Relaxed crystal structures

CeRuTe (F-43m), relaxed in r2SCAN:
{"group": "F-43m", "cell": {"a": 6.568}, "sites": [["Ce", "4a", 0, 0, 0], ["Te", "4b", 0.5, 0.5, 0.5], ["Ru", "4c", 0.25, 0.25, 0.25]]}
